Relaxed surfaces of NiSiTe (P213)

Miller indices refer to the conventional cell with roughly a = 5.8 Å. A slab's termination, or an adsorbate's site, needn't be the most stable one. Unless it was free, the lattice is the bulk crystal's, which may come from another functional.

A (100) slab (8 Ni, 8 Si and 8 Te atoms), relaxed in RPBE:
24
Lattice="6.0223 0 0 0 6.0223 0 0 0 24.8857" pbc="T T F"
Te 2.112 0.927 7.08
Si 0.946 4.102 7.724
Ni 5.889 0.002 7.995
Ni 2.882 3.127 8.206
Te 5.211 2.301 8.581
Si 3.69 5.363 8.599
Si 2.271 2.054 10.234
Te 0.822 5.13 10.271
Ni 3.132 6.015 10.862
Ni 0.107 2.773 11.036
Si 5.236 0.671 11.69
Te 3.793 3.67 11.683
Te 2.23 0.659 13.203
Si 0.786 3.682 13.195
Ni 5.915 5.784 13.85
Ni 2.89 3.003 14.024
Te 5.201 2.118 14.615
Si 3.751 5.065 14.651
Si 2.332 2.352 16.287
Te 0.811 5.312 16.305
Ni 3.14 0.116 16.68
Ni 0.133 3.013 16.891
Si 5.076 1.091 17.162
Te 3.91 3.938 17.806

A (100) slab with H added as an adsorbate (1 H, 8 Ni, 8 Si and 8 Te atoms), relaxed in RPBE with the first 16 atoms held:
25
Lattice="6.0223 0 0 0 6.0223 0 0 0 24.8857" pbc="T T F"
Te 2.112 0.927 5.83
Si 0.946 4.102 6.474
Ni 5.889 0.002 6.745
Ni 2.882 3.127 6.956
Te 5.211 2.301 7.331
Si 3.69 5.363 7.349
Si 2.271 2.054 8.984
Te 0.822 5.13 9.021
Ni 3.132 6.015 9.612
Ni 0.107 2.773 9.786
Si 5.236 0.671 10.44
Te 3.793 3.67 10.433
Si 0.786 3.682 11.945
Te 2.23 0.659 11.953
Ni 5.915 5.784 12.6
Ni 2.89 3.003 12.774
Te 5.235 2.115 13.353
Si 3.756 5.071 13.38
Si 2.346 2.317 15.012
Te 0.785 5.29 15.059
Ni 3.152 0.092 15.423
Ni 0.091 2.927 15.575
Si 5.119 0.959 16.205
Te 3.88 3.88 16.566
H 5.38 0.762 17.689

A (100) slab with H added as an adsorbate (1 H, 8 Ni, 8 Si and 8 Te atoms), relaxed in RPBE with the first 16 atoms held:
25
Lattice="6.0223 0 0 0 6.0223 0 0 0 24.8857" pbc="T T F"
Te 2.112 0.927 5.83
Si 0.946 4.102 6.474
Ni 5.889 0.002 6.745
Ni 2.882 3.127 6.956
Te 5.211 2.301 7.331
Si 3.69 5.363 7.349
Si 2.271 2.054 8.984
Te 0.822 5.13 9.021
Ni 3.132 6.015 9.612
Ni 0.107 2.773 9.786
Si 5.236 0.671 10.44
Te 3.793 3.67 10.433
Si 0.786 3.682 11.945
Te 2.23 0.659 11.953
Ni 5.915 5.784 12.6
Ni 2.89 3.003 12.774
Te 5.213 2.127 13.379
Si 3.756 5.079 13.384
Si 2.332 2.328 15.032
Te 0.804 5.238 15.037
Ni 3.091 0.089 15.482
Ni 0.09 2.941 15.711
Si 5.078 0.959 15.838
Te 3.812 3.917 16.604
H 0.059 1.825 16.887
